Relaxed structures from a DFT study of H at the Σ7 (321)[-111] symmetric tilt grain boundary in fcc Rh

They can include metastable forms and reference structures, such as a clean host or a free molecule. Learned potentials proposed many of the starting structures, and made any amorphous part.

A bicrystal and its third vector (HRh144), relaxed in r2SCAN:
145
Lattice="8.7772 -4.1051 -0.0038 2.1943 8.2103 0.0005 -0.009 0.0038 24.9049" pbc="T T T"
Rh 4.859 -0.432 0.525
Rh 2.665 3.673 0.525
Rh 9.248 3.672 0.525
Rh 2.855 1.186 0.845
Rh 9.437 1.185 0.843
Rh 7.243 5.291 0.845
Rh 9.316 -1.68 1.372
Rh 7.122 2.426 1.375
Rh 4.928 6.53 1.375
Rh 0.515 -0.154 1.904
Rh 7.098 -0.154 1.9
Rh 4.904 3.951 1.904
Rh 7.137 -2.775 2.425
Rh 4.943 1.33 2.427
Rh 2.748 5.435 2.427
Rh 4.929 -1.331 2.947
Rh 2.734 2.773 2.947
Rh 9.318 2.774 2.948
Rh 2.731 0.138 3.405
Rh 9.314 0.138 3.403
Rh 7.12 4.244 3.407
Rh 0.55 1.612 3.934
Rh 7.133 1.613 3.937
Rh 4.939 5.717 3.937
Rh 7.134 -1.028 4.439
Rh 4.94 3.077 4.443
Rh 2.746 7.183 4.443
Rh 4.941 0.433 4.968
Rh 2.747 4.538 4.968
Rh 9.33 4.539 4.968
Rh 4.941 -2.211 5.468
Rh 2.747 1.893 5.467
Rh 9.33 1.893 5.463
Rh 9.319 -0.741 5.947
Rh 2.737 -0.741 5.951
Rh 7.125 3.366 5.951
Rh 0.556 0.74 6.489
Rh 7.138 0.74 6.49
Rh 4.944 4.845 6.491
Rh 7.127 -1.894 6.972
Rh 4.933 2.21 6.973
Rh 2.739 6.315 6.972
Rh 4.934 -0.434 7.473
Rh 2.739 3.668 7.47
Rh 9.322 3.673 7.469
Rh 2.742 1.025 8
Rh 9.324 1.026 7.994
Rh 7.128 5.133 8
Rh 9.325 -1.614 8.5
Rh 7.129 2.494 8.503
Rh 4.937 6.598 8.505
Rh 0.561 -0.139 9.028
Rh 7.143 -0.138 9.03
Rh 4.949 3.965 9.035
Rh 7.139 -2.772 9.491
Rh 4.949 1.331 9.495
Rh 2.75 5.426 9.489
Rh 4.931 -1.327 10.015
Rh 2.738 2.773 10.013
Rh 9.316 2.778 9.994
Rh 2.775 0.157 10.546
Rh 9.356 0.153 10.539
Rh 7.159 4.26 10.542
Rh 0.562 1.683 11.072
Rh 7.143 1.677 11.066
Rh 4.952 5.785 11.066
Rh 7.02 -1.176 11.589
Rh 4.83 2.918 11.595
Rh 2.664 7.049 11.561
Rh 5.012 0.433 11.925
Rh 2.83 4.527 11.916
Rh 9.391 4.561 11.92
H 9.881 2.647 12.466
Rh 1.712 0.45 12.988
Rh 8.278 0.43 12.982
Rh 6.088 4.544 12.983
Rh 3.712 -1.176 13.302
Rh 1.524 2.938 13.309
Rh 8.092 2.937 13.317
Rh 6.027 -2.417 13.83
Rh 3.84 1.689 13.827
Rh 1.655 5.764 13.857
Rh 6.046 0.162 14.367
Rh 3.853 4.267 14.367
Rh 10.441 4.282 14.381
Rh 8.205 -1.323 14.887
Rh 6.012 2.781 14.89
Rh 3.821 6.894 14.892
Rh 1.64 1.34 15.412
Rh 8.214 1.333 15.411
Rh 6.024 5.444 15.405
Rh 3.834 -0.129 15.868
Rh 1.635 3.97 15.878
Rh 8.221 3.976 15.873
Rh 6.014 -1.605 16.399
Rh 3.819 2.502 16.401
Rh 10.401 2.501 16.404
Rh 8.208 -3.07 16.91
Rh 6.012 1.035 16.906
Rh 3.818 5.141 16.906
Rh 1.625 -0.426 17.433
Rh 8.207 -0.426 17.431
Rh 6.012 3.68 17.43
Rh 1.623 2.216 17.937
Rh 8.207 2.219 17.931
Rh 6.012 6.324 17.929
Rh 3.828 0.747 18.415
Rh 1.634 4.853 18.417
Rh 8.216 4.854 18.416
Rh 6.009 -0.732 18.953
Rh 3.816 3.373 18.952
Rh 10.398 3.373 18.954
Rh 8.215 -2.204 19.434
Rh 6.021 1.902 19.436
Rh 3.827 6.007 19.437
Rh 1.631 0.44 19.939
Rh 8.214 0.441 19.933
Rh 6.02 4.546 19.936
Rh 3.825 -1.021 20.462
Rh 1.63 3.085 20.464
Rh 8.213 3.086 20.463
Rh 6.017 -2.485 20.968
Rh 3.823 1.62 20.967
Rh 1.629 5.725 20.969
Rh 6.004 0.146 21.497
Rh 3.81 4.251 21.498
Rh 10.393 4.251 21.5
Rh 8.201 -1.324 21.955
Rh 6.007 2.782 21.957
Rh 3.813 6.886 21.958
Rh 1.633 1.337 22.479
Rh 8.215 1.338 22.474
Rh 6.021 5.443 22.478
Rh 3.789 -0.147 23.001
Rh 1.594 3.958 23.002
Rh 8.176 3.958 23.002
Rh 6.007 -1.672 23.529
Rh 3.812 2.433 23.529
Rh 10.395 2.433 23.526
Rh 8.322 -2.911 24.057
Rh 6.127 1.193 24.059
Rh 3.933 5.298 24.059
Rh 1.549 -0.425 24.38
Rh 8.132 -0.424 24.377
Rh 5.938 3.68 24.38

A bicrystal and its third vector (HRh48), relaxed in r2SCAN:
49
Lattice="4.3886 4.1051 -0.0031 -2.1943 4.1051 0.0038 -0.0259 0.0092 24.9557" pbc="T T T"
Rh 2.667 3.673 0.526
Rh 0.66 5.29 0.846
Rh 0.54 2.428 1.376
Rh -1.676 3.952 1.904
Rh 2.749 5.437 2.426
Rh 2.737 2.775 2.947
Rh 0.539 4.244 3.407
Rh 0.55 1.614 3.935
Rh -1.642 3.078 4.444
Rh 2.747 4.538 4.968
Rh 0.551 5.998 5.467
Rh 0.544 3.366 5.948
Rh 0.555 0.74 6.491
Rh 2.74 6.315 6.971
Rh 2.74 3.669 7.467
Rh 0.548 5.129 8.001
Rh 0.549 2.493 8.503
Rh -1.634 3.966 9.028
Rh 2.75 5.427 9.489
Rh 2.734 2.778 9.995
Rh 0.569 4.262 10.556
Rh 0.566 1.679 11.071
Rh 2.668 7.056 11.556
Rh 2.81 4.55 11.929
H 1.115 6.81 12.527
Rh -0.537 4.557 13.027
Rh 1.484 2.963 13.358
Rh 1.625 5.774 13.89
Rh 3.814 4.293 14.428
Rh -0.601 2.796 14.938
Rh -0.597 5.448 15.459
Rh 1.599 3.982 15.929
Rh 1.588 6.617 16.456
Rh 3.784 5.15 16.96
Rh -0.603 3.689 17.482
Rh 1.59 2.226 17.985
Rh 1.599 4.864 18.465
Rh 1.587 7.489 19.007
Rh -0.597 1.913 19.487
Rh -0.598 4.556 19.988
Rh 1.595 3.097 20.514
Rh 1.593 5.737 21.019
Rh 3.776 4.262 21.548
Rh -0.609 2.792 22.008
Rh -0.597 5.454 22.529
Rh 1.562 3.97 23.053
Rh 1.583 6.552 23.578
Rh -0.49 1.205 24.11
Rh -0.678 3.692 24.429
